Relaxed surfaces of ReTlMo2Ca2O12 (I41/a)

Miller indices refer to the conventional cell with roughly a = 5.4 Å, c = 35.9 Å. A slab's termination, or an adsorbate's site, needn't be the most stable one. Unless it was free, the lattice is the bulk crystal's, which may come from another functional.

A (116) slab (16 Ca, 16 Mo, 96 O, 8 Re and 8 Tl atoms), relaxed in r2SCAN with the first 64 atoms held:
144
Lattice="7.5744 0 0 0 21.2578 0 0 0 28.4458" pbc="T T F"
O 1.267 4.536 11.817
O 3.09 6.736 11.87
O 3.104 14.163 11.875
O 1.445 11.86 11.985
O 3.375 21.03 12.042
O 4.413 4.254 12.263
O 4.236 11.594 12.407
Mo 2.84 5.122 12.5
Mo 0.947 15.751 12.5
O 4.155 18.363 12.543
Ca 6.628 5.218 12.56
Re 0.947 8.859 12.622
Tl 4.734 8.859 12.622
Ca 4.734 15.847 12.56
Re 2.84 19.488 12.622
Tl 6.628 19.488 12.622
Ca 4.734 1.871 12.685
Mo 0.947 1.967 12.745
O 7.206 9.984 12.702
Ca 6.628 12.5 12.685
Mo 2.84 12.596 12.745
O 7.126 16.753 12.838
O 6.948 2.834 12.982
O 0.413 7.317 13.203
O 2.342 16.486 13.26
O 0.697 0.353 13.375
O 2.52 2.552 13.428
O 0.683 14.184 13.37
O 2.262 9.413 13.605
O 4.998 13.841 13.912
O 2.591 5.245 14.228
O 5.268 6.698 14.181
O 4.983 21.077 14.218
O 2.306 19.624 14.265
O 2.577 12.482 14.534
O 5.313 16.91 14.841
O 5.055 2.512 15.018
O 6.877 4.712 15.071
O 6.891 12.139 15.076
O 5.233 9.836 15.186
O 7.162 19.006 15.243
O 0.626 2.23 15.464
O 0.448 9.57 15.607
Mo 6.628 3.098 15.701
Mo 4.734 13.727 15.701
O 0.368 16.339 15.744
Ca 2.84 3.193 15.761
Tl 0.947 6.835 15.823
Re 4.734 6.835 15.823
Ca 0.947 13.822 15.761
Tl 2.84 17.464 15.823
Re 6.628 17.464 15.823
O 3.419 7.96 15.903
Ca 2.84 10.476 15.885
Mo 6.628 10.572 15.946
Ca 0.947 21.105 15.885
Mo 4.734 21.2 15.946
O 3.339 14.729 16.039
O 3.161 0.81 16.182
O 4.2 5.293 16.404
O 6.129 14.462 16.461
O 6.307 0.528 16.628
O 4.47 12.159 16.571
O 4.485 19.586 16.576
O 5.206 10.96 7.63
O 4.606 17.337 7.639
O 4.854 3.5 7.952
O 5.554 21.227 8.186
O 7.511 1.878 8.678
O 5.065 6.474 8.748
O 5.341 13.936 8.784
O 6.793 8.696 8.904
O 6.945 16.267 8.91
Tl 0.758 10.958 9.019
Tl 3.051 0.268 9.089
O 0.622 6.224 9.057
O 0.647 13.68 9.087
O 0.513 20.403 9.108
Re 6.848 0.371 9.233
Re 4.652 10.91 9.234
Mo 4.545 17.755 9.288
Mo 6.607 7.06 9.43
O 3.365 12.075 9.418
O 3.931 9.348 9.539
Mo 6.766 14.623 9.519
O 3.04 18.715 9.458
Mo 4.681 3.856 9.6
Ca 2.883 7.068 9.563
Ca 2.966 14.422 9.623
Ca 0.673 18.044 9.635
Ca 0.877 3.901 9.651
O 3.093 4.778 9.785
O 5.976 18.68 9.863
O 6.297 4.422 10.247
O 4.338 2.285 10.342
O 5.987 11.268 10.301
O 4.27 16.249 10.277
O 1.281 15.894 10.73
O 6.261 0.466 10.86
O 1.238 1.835 11.026
O 1.472 8.738 10.976
O 6.35 7.12 11.181
O 6.452 14.473 11.312
O 1.491 18.938 11.683
O 6.083 7.385 16.763
O 1.122 11.849 17.134
O 1.224 19.202 17.265
O 6.337 3.229 17.42
O 6.103 17.585 17.47
O 1.313 4.599 17.586
O 6.293 10.428 17.715
O 3.237 2.779 18.104
O 1.587 15.054 18.145
O 1.277 0.643 18.199
O 3.304 10.073 18.169
O 1.599 7.643 18.583
O 4.481 0.286 18.661
Mo 2.894 1.209 18.846
Ca 6.698 1.164 18.795
Ca 6.901 8.278 18.811
Ca 4.609 11.901 18.823
Mo 0.808 11.7 18.926
O 3.643 16.974 18.906
Ca 4.692 19.255 18.883
O 4.534 7.607 18.987
O 4.209 14.247 19.027
Mo 0.967 19.263 19.016
Re 0.726 4.694 19.213
Mo 3.03 8.567 19.158
Re 2.922 15.412 19.212
O 7.062 5.919 19.338
Tl 4.524 4.797 19.357
O 6.928 12.642 19.358
Tl 6.817 15.364 19.427
O 6.952 20.098 19.389
O 0.63 10.055 19.535
O 0.781 17.627 19.542
O 2.234 12.386 19.662
O 2.509 19.848 19.698
O 0.063 3.187 19.768
O 2.02 5.096 20.259
O 2.72 1.564 20.493
O 2.968 8.986 20.807
O 2.368 15.363 20.816

A (001) slab (4 Ca, 4 Mo, 24 O, 2 Re and 2 Tl atoms), relaxed in r2SCAN with the first 17 atoms held:
36
Lattice="5.3559 0 0 0 5.3559 0 0 0 31.7838" pbc="T T F"
O 1.515 0.529 12.101
O 3.841 2.149 12.101
O 1.37 3.465 13.304
O 3.985 4.569 13.304
Tl 0 1.339 14.297
Re 2.678 4.017 14.297
O 3.23 2.709 15.29
O 2.126 5.324 15.29
O 0.81 2.854 16.493
O 4.546 5.18 16.493
Ca 2.678 1.339 17.408
Mo 0 4.017 17.521
O 4.057 3.091 18.381
O 1.299 4.943 18.381
O 4.057 0.413 19.197
O 1.299 2.265 19.197
Mo 0 1.339 20.057
O 4.247 0.429 7.503
O 1.109 2.249 7.503
Mo 0 1.339 8.491
Ca 2.678 4.017 8.557
O 0.979 0.073 9.373
O 4.377 2.605 9.373
O 3.618 0.02 10.251
O 1.738 2.658 10.251
Mo 2.678 1.339 11.074
Ca 0 4.017 11.184
Ca 2.678 4.017 20.152
O 0.808 0.181 21.1
O 4.548 2.497 21.1
O 2.05 2.698 22.109
O 3.306 5.336 22.109
Re 2.678 1.339 23.016
Tl 0 4.017 23.342
O 1.429 0.813 24.065
O 3.927 1.865 24.065

A (103) slab (12 Ca, 12 Mo, 72 O, 6 Re and 6 Tl atoms), relaxed in r2SCAN:
108
Lattice="5.3559 0 0 -2.678 19.6812 0 0 0 28.6003" pbc="T T F"
Tl 1.239 14.649 7.366
O 2.528 9.573 7.507
O 0.067 3.357 7.639
O 3.667 5.604 7.638
O -0.663 16.61 7.618
Ca 4.093 7.963 8.026
O 0.885 11.857 7.983
O 0.447 19.447 8.348
Ca 1.317 1.211 8.354
O 2.756 3.084 8.444
O 3.501 13.102 8.407
O -2.29 18.877 8.42
Re 4.125 4.147 8.464
O 0.675 6.598 8.697
Mo 1.51 10.421 8.696
Mo -1.584 17.294 8.903
O 0.085 9.367 9.176
O 2.427 16.175 9.187
O 4.913 1.471 9.76
O 2.769 8.121 9.834
O 0.047 14.547 9.805
Mo 3.897 0.025 9.914
Re -1.254 13.402 9.978
O 4.555 4.504 10.098
Mo 1.4 7.022 10.23
O 2.379 10.852 10.18
O -0.594 17.424 10.408
O -0.624 11.957 10.721
O 2.467 0.581 10.816
O 2.158 5.596 10.912
O 2.035 18.452 10.932
O 2.83 14.071 10.952
Tl 1.335 3.101 11.216
Ca -1.247 9.583 11.247
O 0.052 7.481 11.337
Ca 1.255 16.173 11.287
Ca -1.426 18.689 12.372
Ca 4.018 5.876 12.531
O 2.661 7.888 12.495
Tl 1.407 12.342 12.462
O -0.162 14.606 12.62
O -0.084 1.304 12.72
O 3.426 3.411 12.864
O 0.573 9.705 13.04
O 3.067 16.508 12.957
O 3.519 10.847 13.341
O 0.36 17.283 13.296
O 0.517 4.4 13.414
Re 3.968 1.955 13.645
O 2.664 0.821 13.659
Mo 1.366 8.284 13.677
Mo -1.312 15.236 13.79
O 0.053 7.109 14.101
O 2.911 13.952 14.173
O 2.445 18.852 14.427
O 2.625 6.013 14.499
Mo 1.312 17.568 14.81
Mo 1.312 4.838 14.924
O 0.014 12.302 14.941
Re -1.29 11.168 14.956
O 2.161 8.723 15.186
O 4.515 2.275 15.26
O -0.36 15.52 15.304
O 2.105 3.418 15.561
O 2.289 16.295 15.644
O -0.748 9.711 15.736
O 2.762 11.818 15.88
O 0.162 18.198 15.98
Tl 1.271 0.78 16.138
O 0.017 5.234 16.106
Ca 4.016 7.246 16.069
Ca 1.426 14.114 16.228
O 2.626 5.642 17.264
Ca -1.255 16.63 17.314
Ca 3.925 3.54 17.354
Tl 1.343 10.022 17.384
O 2.526 18.732 17.648
O 0.52 7.526 17.688
O 3.321 14.351 17.668
O 0.21 12.541 17.785
O 3.302 1.166 17.879
O 0.594 15.379 18.193
O 0.299 2.27 18.42
Mo 1.278 6.1 18.371
O 3.479 8.618 18.503
Re 1.254 19.401 18.622
Mo -1.219 13.098 18.686
O -0.091 5.002 18.767
O 3.121 11.651 18.841
O -0.047 18.257 18.795
O 2.593 3.756 19.425
O 2.929 16.629 19.414
Mo 1.584 15.51 19.698
Mo 1.168 2.702 19.905
O 2.003 6.524 19.903
Re 3.909 8.975 20.137
O 4.533 0.021 20.193
O -0.078 10.038 20.157
Ca 1.361 11.911 20.246
O 2.29 13.927 20.18
O -0.447 13.357 20.252
O 1.793 1.265 20.618
Ca 3.941 5.16 20.574
O -0.989 7.518 20.962
O 2.611 9.765 20.961
O 0.663 16.193 20.983
O 0.15 3.55 21.093
Tl -1.239 18.154 21.235

A (103) slab (20 Ca, 20 Mo, 120 O, 10 Re and 10 Tl atoms), relaxed in r2SCAN:
180
Lattice="5.3559 0 0 -2.678 19.6812 0 0 0 38.3791" pbc="T T F"
Tl 1.226 14.626 7.34
O 2.518 9.535 7.502
O 0.061 3.323 7.632
O 3.684 5.586 7.641
O -0.673 16.613 7.599
Ca 4.096 7.939 8.038
O 0.886 11.832 7.967
O 0.45 19.456 8.338
Ca 1.311 1.217 8.36
O 3.495 13.099 8.377
O -2.293 18.882 8.416
O 2.751 3.08 8.463
Re 4.133 4.126 8.468
O 0.687 6.579 8.732
Mo 1.505 10.396 8.685
Mo -1.598 17.291 8.884
O 0.078 9.354 9.181
O 2.405 16.179 9.154
O 4.912 1.47 9.778
O 2.775 8.107 9.845
O 0.049 14.533 9.778
Mo 3.892 0.025 9.908
Re -1.263 13.4 9.95
O 4.577 4.483 10.096
O 2.379 10.833 10.164
Mo 1.416 7.004 10.262
O -0.614 17.407 10.396
O -0.651 11.954 10.702
O 2.455 0.573 10.804
O 2.184 5.582 10.941
O 2.824 14.087 10.916
O 2.019 18.445 10.927
Tl 1.359 3.11 11.246
Ca -1.248 9.564 11.255
Ca 1.239 16.16 11.256
O 0.062 7.461 11.366
Ca -1.432 18.681 12.348
Tl 1.402 12.313 12.4
O 2.659 7.873 12.498
Ca 4.033 5.893 12.596
O -0.188 14.606 12.592
O -0.018 1.308 12.755
O 3.482 3.426 12.862
O 0.567 9.702 13.027
O 3.033 16.509 12.956
O 3.491 10.845 13.339
O 0.34 17.261 13.278
O 0.552 4.409 13.501
O 2.719 0.837 13.645
Re 4.021 1.974 13.652
Mo 1.369 8.291 13.685
Mo -1.348 15.216 13.758
O 2.859 13.941 14.107
O 0.067 7.117 14.155
O 2.452 18.817 14.423
O 2.649 6.033 14.561
O 0.007 12.356 14.813
Mo 1.305 17.541 14.782
Re -1.3 11.226 14.932
Mo 1.337 4.87 15.008
O 2.181 8.742 15.169
O 4.538 2.295 15.275
O -0.434 15.479 15.304
O 2.143 3.454 15.639
O -0.742 9.786 15.719
O 2.231 16.247 15.653
O 2.75 11.892 15.853
O 0.153 18.174 15.942
Tl 1.333 0.798 16.052
Ca 4.035 7.296 16.147
O 0.033 5.252 16.199
Ca 1.339 14.046 16.169
O 2.65 5.674 17.32
Ca -1.355 16.554 17.279
Ca 4.017 3.653 17.402
Tl 1.361 10.138 17.403
O -0.174 12.441 17.522
O 2.641 18.742 17.624
O 3.435 1.165 17.757
O 3.087 14.36 17.837
O 0.547 7.483 17.87
O 3.484 8.651 18.245
O 0.401 15.105 18.166
O 0.519 2.208 18.37
Mo 1.358 6.076 18.522
Re 1.324 19.406 18.534
O 0.026 18.265 18.635
Mo -1.331 13.059 18.681
O 0.049 4.912 18.986
O 2.871 11.787 19.027
O 2.629 3.838 19.393
O 2.485 16.644 19.352
O -0.026 10.166 19.744
Mo 1.331 15.372 19.698
Re 4.032 9.025 19.845
Mo 1.32 2.674 19.857
O 2.159 6.541 20.009
O 4.55 0.099 20.135
O -0.401 13.326 20.213
O 2.131 1.267 20.509
O 2.269 14.071 20.542
O -0.757 7.584 20.622
O 2.715 9.689 20.755
O 0.174 15.99 20.857
Ca 4.017 5.097 20.977
Tl -1.361 18.293 20.976
O 0.028 3.075 21.059
Ca 1.355 11.877 21.1
Ca 3.999 1.454 22.232
O 2.645 3.498 22.181
Ca -1.339 14.385 22.21
Tl 1.345 7.952 22.327
O -0.153 10.257 22.438
O 2.606 16.538 22.526
O 0.535 5.296 22.74
O 3.125 12.184 22.726
O 0.742 18.645 22.66
O 3.496 6.454 23.104
O 0.434 12.952 23.075
O 0.497 0.008 23.21
Mo 1.341 3.88 23.371
Re 1.3 17.205 23.447
Mo -1.305 10.89 23.597
O -0.007 16.075 23.567
O 0.029 2.716 23.818
O 2.904 9.613 23.956
O 2.611 1.633 24.224
O 2.497 14.49 24.272
Mo 1.348 13.215 24.621
Mo 1.309 0.459 24.694
Re 4.013 6.776 24.727
O -0.041 7.912 24.734
O 2.126 4.341 24.878
O 1.865 17.586 25.041
O -0.34 11.17 25.101
O 2.323 11.922 25.423
O -0.567 18.729 25.352
O 4.552 5.324 25.517
O 2.696 7.441 25.624
Ca 4.001 2.857 25.783
O 0.188 13.825 25.787
O 0.019 0.877 25.881
Ca 1.432 9.75 26.031
Tl -1.402 16.118 25.98
O 2.616 1.289 27.013
Tl 1.319 5.64 27.133
Ca -1.239 12.271 27.123
Ca 1.248 18.867 27.124
O 0.494 3.168 27.438
O 3.336 9.986 27.452
O 2.532 14.344 27.463
O 0.223 8.177 27.575
O 0.651 16.477 27.677
O 0.614 11.024 27.983
Mo 1.262 1.745 28.117
O -2.379 17.598 28.215
O 3.456 4.267 28.283
Re 1.263 15.031 28.429
O 5.259 0.643 28.534
Mo 4.142 8.725 28.471
O 3.122 7.28 28.601
O -0.049 13.898 28.602
O 2.951 12.252 29.225
O -0.078 19.077 29.199
Mo 1.598 11.14 29.495
O 1.991 2.171 29.647
Mo -1.505 18.035 29.694
Re 3.901 4.624 29.911
O -0.073 5.67 29.916
Ca 1.367 7.533 30.019
O -0.45 8.975 30.042
O 2.293 9.549 29.963
O 1.861 15.332 30.002
Ca 3.938 0.811 30.341
O -0.886 16.599 30.412
O 4.35 3.164 30.738
O 2.617 5.426 30.747
O 0.673 11.818 30.78
O -2.518 18.896 30.877
Tl -1.226 13.805 31.04

A (118) slab (16 Ca, 16 Mo, 96 O, 8 Re and 8 Tl atoms), relaxed in r2SCAN with the first 61 atoms held:
144
Lattice="7.5744 0 0 3.7872 23.501 0 0 0 28.6396" pbc="T T F"
O 6.877 2.809 11.917
O 0.626 0.296 11.969
O 4.998 12.01 12.012
Ca 4.734 21.379 12.061
Mo 8.521 21.466 12.134
Mo 6.628 1.124 12.321
Ca 2.84 1.21 12.394
O 2.577 10.579 12.443
O 8.272 19.781 12.539
O 6.948 22.293 12.487
O 5.233 7.869 12.729
O 6.891 10.166 12.934
O 10.094 21.953 12.89
Tl 0.947 4.809 12.952
Re 4.734 4.809 12.952
O 8.023 7.548 13.11
O 9.881 17.692 13.149
O 3.419 5.913 13.183
O 4.2 3.202 13.317
O 4.983 19.138 13.301
O 5.313 14.924 13.351
Ca 2.84 8.408 13.509
Mo 6.628 8.494 13.582
Mo 4.734 11.654 13.769
Ca 8.521 11.74 13.842
O 6.049 5.224 14
O 7.162 16.946 14.034
O 6.378 1.01 14.05
O 1.481 2.456 14.202
O 3.339 12.6 14.241
O 7.943 14.235 14.168
O 4.47 9.982 14.417
Tl 2.84 15.339 14.399
Re 6.628 15.339 14.399
O 5.055 21.696 14.461
O 6.129 12.279 14.622
O 3.09 0.367 14.813
O 8.785 9.569 14.908
O 8.201 21.356 14.864
Ca 8.521 18.938 14.957
Mo 4.734 19.024 15.03
Mo 6.628 22.183 15.217
O 6.364 8.138 15.339
Ca 10.415 22.27 15.29
O 4.485 17.339 15.434
O 10.736 19.852 15.382
O 1.445 5.428 15.624
Re 0.947 2.368 15.847
Tl 4.734 2.368 15.847
O 3.104 7.724 15.829
O 6.307 19.511 15.786
O 4.236 5.107 16.006
O 6.093 15.251 16.045
O 7.206 3.471 16.079
O 0.413 0.761 16.212
O 9.1 12.483 16.246
O 8.771 16.697 16.196
Ca 6.628 5.967 16.405
Mo 2.84 6.053 16.477
Mo 8.521 9.212 16.664
Ca 4.734 9.299 16.737
O 1.028 0.318 7.569
O 5.375 20.119 7.626
O 7.328 22.08 8.205
O 1.378 7.578 8.297
O 7.898 19.326 8.37
Tl 10.44 20.484 8.404
Re 6.695 20.514 8.653
O 1.225 2.965 8.841
O 4.384 2.718 9.07
O 8.404 13.843 9.132
O 2.954 5.158 9.239
Mo 0.878 0.376 9.253
Ca 4.631 0.357 9.37
O 6.834 1.182 9.629
Mo 2.787 3.471 9.563
Tl 4.51 7.398 9.642
Ca 6.627 3.491 9.701
O 4.355 22.188 9.707
Re 8.413 7.313 9.885
O 9.077 10.337 9.853
O 2.49 0.824 10.008
O 7.706 5.719 9.982
O 4.367 10.026 10.146
O 7.112 8.425 10.229
O 3.107 12.63 10.269
O 6.194 20.344 10.319
O 9.179 17.522 10.395
O 8.818 21.592 10.406
Ca 6.695 10.713 10.742
Mo 2.918 10.927 10.684
Mo 8.267 14.042 10.817
O 2.183 7.528 10.979
O 6.721 14.918 11.041
O 3.418 19.458 11.096
Ca 4.388 14.278 11.246
O 4.155 16.736 11.201
O 2.567 3.321 11.311
O 5.256 4.918 11.303
Tl 6.683 17.752 11.314
Re 10.435 17.861 11.502
O 5.023 0.645 11.63
O 8.003 12.426 11.607
O 9.671 14.885 11.576
O 2.294 2.781 16.857
O 6.334 22.078 16.936
O 4.229 11.666 17.039
O 7.101 10.113 17.198
O 3.528 14.361 17.217
O 8.267 7.535 17.302
Re 2.886 12.741 17.33
O 8.854 19.38 17.344
O 8.898 23.415 17.272
O 2.317 9.825 17.537
Tl 6.794 12.801 17.616
O 10.799 21.541 17.555
Ca 4.645 16.692 17.684
O 4.943 7.187 17.81
O 4.461 18.98 17.767
Mo 8.5 16.612 17.932
Ca 6.697 19.824 18.022
Mo 10.456 19.884 18.07
O 2.521 5.644 18.209
O 8.249 14.942 18.306
O 6.924 17.461 18.344
O 7.157 5.235 18.583
O 10.063 17.104 18.646
O 5.448 2.747 18.714
O 2.346 12.51 18.921
Re 8.327 23.275 18.903
Ca 3.183 3.39 18.998
O 0.795 2.706 19.114
Tl 4.553 23.396 19.054
O 3.31 0.975 19.211
O 7.657 21.706 19.234
Mo 6.86 3.628 19.399
Ca 8.494 6.889 19.476
Mo 4.728 6.775 19.578
O 10.269 20.001 19.75
O 4.57 5.04 19.887
O 5.839 0.008 19.992
O 3.257 7.552 20.16
O 6.208 7.382 20.317
O 6.822 3.844 21.088

A (112) slab (12 Ca, 12 Mo, 72 O, 6 Re and 6 Tl atoms), relaxed in r2SCAN with the first 36 atoms held:
108
Lattice="7.5744 0 0 0 18.3617 0 0 0 25.7194" pbc="T T F"
O 5.233 15.581 11.216
O 5.268 12.29 11.368
Ca 4.734 7.244 11.648
O 6.948 8.25 11.591
Ca 2.84 16.424 11.648
Mo 0.947 7.354 11.672
O 0.448 15.478 11.704
Mo 6.628 16.535 11.672
O 4.47 18.241 11.704
O 3.375 5.052 11.778
O 2.591 10.944 11.919
O 1.525 2.948 12.132
O 2.52 8.141 12.107
O 1.211 18.109 12.331
O 3.419 14.072 12.542
O 0.697 6.061 12.825
Re 2.84 3.809 12.86
Tl 6.628 3.809 12.86
O 6.877 10.738 12.895
Tl 0.947 12.99 12.86
Re 4.734 12.99 12.86
O 4.155 2.727 13.177
O 6.364 17.052 13.388
O 5.055 8.658 13.612
O 6.049 13.852 13.587
O 4.983 5.855 13.8
O 4.2 11.747 13.942
Mo 0.947 0.264 14.048
O 7.126 1.321 14.016
Mo 6.628 9.445 14.048
O 3.104 16.92 14.016
Ca 4.734 0.375 14.071
O 0.626 8.549 14.128
Ca 2.84 9.556 14.071
O 2.306 4.51 14.351
O 2.342 1.218 14.504
O 6.637 7.704 7.02
O 2.538 0.428 7.072
O 1.272 13.049 7.395
Tl 3.312 2.759 7.535
O 3.642 8.118 7.488
O 5.997 3.752 7.594
Tl 4.766 12.216 7.568
O 3.868 16.283 7.639
O 0.864 16.595 7.558
O 0.763 5.33 7.732
Mo 2.443 17.297 7.964
Ca 1.345 7.607 8.056
Mo 5.335 8.233 8.078
Ca 6.139 16.714 8.251
O 5.838 9.941 8.412
Re 7.363 4.141 8.555
O 5.04 0.344 8.711
O 6.869 14.528 8.714
O 0.779 2.708 8.761
Re 0.772 13.617 8.925
O 3.157 11.519 9.208
O 5.483 7.154 9.45
O 2.032 14.557 9.632
O 1.368 9.343 9.743
O 2.368 17.719 9.723
O 0.361 12.252 9.943
O 6.836 4.713 10.077
O 1.271 6.628 10.125
O 3.453 2.098 10.183
Mo 4.841 1.02 10.336
Mo 2.839 10.233 10.347
O 6.91 17.672 10.294
Ca 1.017 1.148 10.512
O 4.351 9.308 10.493
Ca 6.627 10.35 10.552
O 6.27 1.963 10.757
O 1.304 14.836 14.962
Ca 0.947 6.449 15.167
O 3.224 7.492 15.227
Ca 6.557 15.651 15.207
Mo 4.735 6.567 15.372
Mo 2.734 15.779 15.383
O 0.665 17.489 15.425
O 4.121 14.701 15.536
O 6.304 10.171 15.594
O 0.738 12.086 15.643
O 7.214 4.547 15.776
O 6.206 7.457 15.976
O 5.207 17.442 15.996
O 5.543 2.243 16.087
O 2.092 9.646 16.27
O 4.417 5.281 16.511
Re 6.802 3.182 16.795
O 0.705 2.271 17.005
O 6.795 14.092 16.959
O 2.535 16.455 17.008
Re 0.211 12.658 17.164
O 1.736 6.858 17.308
Ca 1.436 0.086 17.469
Mo 2.24 8.567 17.642
Ca 6.229 9.193 17.663
Mo 5.131 17.864 17.755
O 6.812 11.469 17.987
O 3.707 0.516 18.081
O 1.578 13.048 18.125
O 6.71 0.204 18.161
Tl 2.808 4.584 18.152
O 3.933 8.682 18.232
Tl 4.263 14.04 18.184
O 6.303 3.75 18.324
O 5.036 16.372 18.647
O 0.938 9.096 18.699

A (114) slab (12 Ca, 12 Mo, 72 O, 6 Re and 6 Tl atoms), relaxed in r2SCAN with the first 44 atoms held:
108
Lattice="7.5744 0 0 3.7872 19.4982 0 0 0 25.5004" pbc="T T F"
Mo 6.628 8.343 10.625
Ca 2.84 8.447 10.669
O 5.313 0.857 11
O 4.2 10.623 10.959
O 6.049 12.757 11.011
O 7.162 2.99 11.052
Ca 8.521 5.166 11.341
Mo 4.734 5.271 11.385
O 6.364 15.936 11.424
O 3.161 6.165 11.476
Tl 2.84 1.564 11.878
Re 6.628 1.564 11.878
O 0.368 0.442 11.984
O 6.307 5.96 11.962
O 9.055 10.174 12.025
O 3.104 15.687 12.015
O 4.485 3.782 12.272
O 6.378 8.748 12.31
Mo 8.521 17.356 12.37
Ca 4.734 17.46 12.414
O 9.02 13.434 12.501
O 7.126 18.4 12.54
O 4.236 13.24 12.961
O 9.916 18.206 12.999
Ca 6.628 14.18 13.086
Mo 2.84 14.284 13.13
O 1.196 3.394 13.19
O 3.09 8.36 13.229
O 6.093 1.969 13.475
O 1.267 6.182 13.538
O 7.206 11.7 13.516
O 8.257 15.953 13.486
Tl 4.734 10.578 13.623
Re 8.521 10.578 13.623
O 4.413 5.977 14.024
Mo 2.84 6.872 14.115
O 4.998 15.704 14.077
Ca 6.628 6.976 14.159
O 7.987 9.152 14.449
O 3.375 1.519 14.542
O 2.262 11.285 14.501
O 5.313 18.884 14.49
Ca 4.734 3.695 14.831
Mo 0.947 3.799 14.875
O 8.622 6.212 6.468
O 1.693 2.582 7.233
O 4.58 18.052 7.289
O 3.659 4.548 7.444
Tl 6.807 2.988 8.121
Mo 8.477 6.664 8.098
O 4.257 1.877 8.158
Re 3.019 3.107 8.183
Ca 4.652 6.611 8.193
O 6.856 7.462 8.215
O 2.494 7.519 8.51
O 5.113 11.753 8.563
O 6.78 0.248 8.795
O 6.895 17.261 8.759
Mo 4.504 18.782 8.826
O 8.328 5.135 8.991
O 5.273 14.942 9.025
Ca 8.211 19.15 9.146
O 2.143 0.305 9.222
O 8.159 14.752 9.382
Mo 6.697 15.752 9.641
O 5.046 4.862 9.706
Tl 8.327 12.143 9.654
O 2.526 3.38 9.818
Ca 10.504 15.578 9.769
O 6.883 9.867 9.873
O 4.971 7.701 10.132
O 3.318 13.203 10.113
O 4.229 17.489 10.08
Re 4.677 12.106 10.165
O 8.23 7.465 10.583
O 8.827 17.193 10.599
O 6.919 4.677 14.917
O 10.109 14.447 14.901
Re 2.898 0.036 15.336
O 2.604 4.441 15.369
O 7.132 14.151 15.42
O 8.044 18.438 15.387
O 0.692 2.275 15.628
O 5.048 8.762 15.682
Ca 8.432 16.062 15.731
Tl 6.821 -0.001 15.847
O 2.528 7.281 15.794
Mo 4.665 15.888 15.86
O 10.777 16.888 16.118
O 5.431 11.837 16.279
Ca 3.15 12.491 16.355
O 6.821 7.007 16.509
O 6.088 16.698 16.475
O 8.369 11.894 16.705
Mo 6.858 12.858 16.675
O 4.467 14.379 16.741
O 2.461 0.389 16.937
O 5.081 4.623 16.991
O 8.293 4.68 17.286
Ca 2.923 5.531 17.307
Re 4.556 9.035 17.318
O 3.317 10.265 17.343
Mo 6.672 5.478 17.403
Tl 8.342 9.154 17.38
O 3.916 7.594 18.056
O 6.782 13.589 18.212
O 5.882 9.56 18.268
O 6.527 5.93 19.033

A (114) slab (12 Ca, 12 Mo, 72 O, 6 Re and 6 Tl atoms), relaxed in r2SCAN with the first 46 atoms held:
108
Lattice="7.5744 0 0 3.7872 19.4982 0 0 0 27.2126" pbc="T T F"
O 5.313 0.857 11.413
O 4.2 10.623 11.372
O 6.049 12.757 11.424
O 7.162 2.99 11.465
Ca 8.521 5.166 11.754
Mo 4.734 5.271 11.798
O 6.364 15.936 11.837
O 3.161 6.165 11.889
Tl 2.84 1.564 12.291
Re 6.628 1.564 12.291
O 0.368 0.442 12.397
O 6.307 5.96 12.375
O 9.055 10.174 12.438
O 3.104 15.687 12.428
O 4.485 3.782 12.684
O 6.378 8.748 12.723
Mo 8.521 17.356 12.783
Ca 4.734 17.46 12.827
O 9.02 13.434 12.914
O 7.126 18.4 12.953
O 4.236 13.24 13.374
O 9.916 18.206 13.412
Ca 6.628 14.18 13.499
Mo 2.84 14.284 13.543
O 1.196 3.394 13.603
O 3.09 8.36 13.642
O 6.093 1.969 13.888
O 7.206 11.7 13.929
O 8.257 15.953 13.899
O 1.267 6.182 13.951
Tl 4.734 10.578 14.036
Re 8.521 10.578 14.036
O 4.413 5.977 14.437
Mo 2.84 6.872 14.528
O 4.998 15.704 14.49
Ca 6.628 6.976 14.572
O 7.987 9.152 14.861
O 2.262 11.285 14.913
O 5.313 18.884 14.902
O 3.375 1.519 14.955
Ca 4.734 3.695 15.244
Mo 0.947 3.799 15.288
O 10.151 14.465 15.326
O 6.948 4.694 15.379
Re 2.84 0.093 15.78
Tl 6.628 0.093 15.78
O 1.592 2.532 7.584
O 3.514 4.477 7.673
O 4.498 18.025 7.71
Tl 6.511 2.98 8.601
Re 2.799 3.229 8.579
O 4.047 2.033 8.936
O 5.119 11.757 8.982
O 6.627 0.245 9.144
O 6.865 17.271 9.184
Mo 4.368 18.789 9.225
O 5.247 14.954 9.448
O 1.996 0.306 9.645
Ca 8.087 19.195 9.573
O 8.139 14.753 9.777
O 1.992 3.873 10.001
Tl 8.295 12.086 10.047
Mo 6.682 15.753 10.051
O 4.985 4.705 10.187
O 6.93 9.779 10.193
Ca 10.473 15.563 10.178
O 5.08 7.65 10.501
O 3.306 13.197 10.525
O 4.133 17.513 10.497
Re 4.671 12.109 10.581
O 8.24 7.373 10.882
Mo 6.659 8.301 11.048
O 8.807 17.191 11.017
Ca 2.916 8.352 11.317
O 2.559 4.466 15.786
O 7.158 14.151 15.834
O 7.954 18.47 15.885
O 5.129 8.697 16.127
O 0.702 2.311 16.184
O 2.557 7.29 16.198
Ca 8.414 16.078 16.17
Mo 4.633 15.887 16.275
O 10.742 16.867 16.529
O 5.447 11.834 16.667
Ca 3.165 12.512 16.76
O 5.029 2.041 16.888
O 6.051 16.706 16.893
O 6.996 6.949 16.963
O 8.379 11.891 17.118
Mo 6.868 12.858 17.082
O 4.477 14.373 17.165
O 2.294 0.511 17.364
O 5.106 4.841 17.383
Re 4.584 9.054 17.732
O 3.339 10.276 17.685
O 8.398 4.671 17.81
Ca 2.99 5.533 17.842
Tl 8.371 9.186 17.826
Mo 6.736 5.496 17.934
Ca 1.138 2.54 18.47
O 3.922 7.65 18.513
Mo 4.891 2.512 18.593
O 6.784 13.575 18.624
O 5.891 9.604 18.692
O 3.276 3.376 18.86
O 6.513 3.19 19.042
O 4.769 1.055 19.456
O 6.581 6.095 19.51
